Relaxed structures from a DFT study of the aqueous cleavage of the Si-Cl bond of Si(SiH3)3-Cl (a cluster model of silicon after a halogen's etch) by HF2⁻; 3 further explicit waters

They can include metastable forms and fragments. Learned potentials proposed many of the starting structures.

The reactants' complex (1 Cl, 2 F, 16 H, 3 O and 4 Si atoms, charge -1, singlet), relaxed in B3LYP-D4 in a continuum of water:
26
pbc="F F F"
Si -0.522 3.042 0.446
Si -1.678 1.255 -0.541
Si -0.377 -0.089 -1.954
Si -3.05 0.073 0.948
Cl -3.085 2.224 -1.889
F -0.01 0.115 0.979
F 0.05 -2.096 1.664
O 2.615 0.611 0.84
O 1.426 -3.445 -0.272
O 3.571 -1.627 -0.567
H -0.611 2.976 1.927
H 0.911 3.018 0.054
H -1.098 4.342 0.005
H -0.494 -1.519 -1.57
H 1.051 0.31 -1.896
H -0.836 0.045 -3.364
H -2.739 0.438 2.354
H -4.484 0.382 0.694
H -2.859 -1.391 0.785
H 0.005 -1.098 1.359
H 1.639 0.472 0.886
H 2.719 1.429 0.329
H 0.875 -3.37 -1.066
H 0.899 -3.003 0.429
H 2.832 -2.269 -0.487
H 3.251 -0.827 -0.093

The products' complex (1 Cl, 2 F, 16 H, 3 O and 4 Si atoms, charge -1, singlet), relaxed in B3LYP-D4 in a continuum of water:
26
pbc="F F F"
Si -2.452 -1.749 1.1
Si -1.23 -1.755 -0.906
Si -2.262 -0.648 -2.701
Si 1.057 -1.277 -0.658
Cl -1.263 1.118 -0.086
F -1.245 -3.371 -1.372
F 4.358 0.664 1.384
O 2.506 2.22 1.525
O 1.351 2.671 -0.917
O 0.261 1.155 2.667
H -3.678 -0.917 1.006
H -1.632 -1.279 2.246
H -2.885 -3.145 1.409
H -3.522 0.024 -2.292
H -1.361 0.351 -3.33
H -2.617 -1.648 -3.752
H 1.507 -0.226 -1.606
H 1.844 -2.51 -0.957
H 1.394 -0.859 0.725
H 0.507 2.19 -0.746
H 3.572 1.305 1.438
H 1.739 1.812 2.004
H 1.797 2.138 -1.593
H 2.152 2.411 0.618
H 0.384 0.234 2.946
H -0.281 1.093 1.847

An intermediate (1 Cl, 2 F, 16 H, 3 O and 4 Si atoms, charge -1, singlet), relaxed in B3LYP-D4 in a continuum of water:
26
pbc="F F F"
Si -0.37 2.501 -0.903
Si 1.032 1.267 0.506
Si 2.834 2.411 1.463
Si 0.017 -0.377 1.826
Cl -0.277 2.815 2.318
F 0.3 -3.627 -1.214
F 1.852 0.283 -0.657
O 0.266 -1.406 -2.125
O -2.249 -0.834 -1.349
O -2.195 -3.26 -0.047
H -0.147 2.122 -2.331
H -0.121 3.961 -0.795
H -1.802 2.234 -0.605
H 2.944 2.135 2.919
H 2.718 3.879 1.261
H 4.123 1.984 0.838
H 0.37 -1.742 1.334
H -1.464 -0.269 1.793
H 0.472 -0.293 3.238
H -0.637 -1.072 -1.865
H 0.904 -0.828 -1.657
H 0.324 -2.667 -1.607
H -2.391 -0.112 -0.718
H -2.343 -1.665 -0.821
H -1.328 -3.535 -0.413
H -2.83 -3.906 -0.392
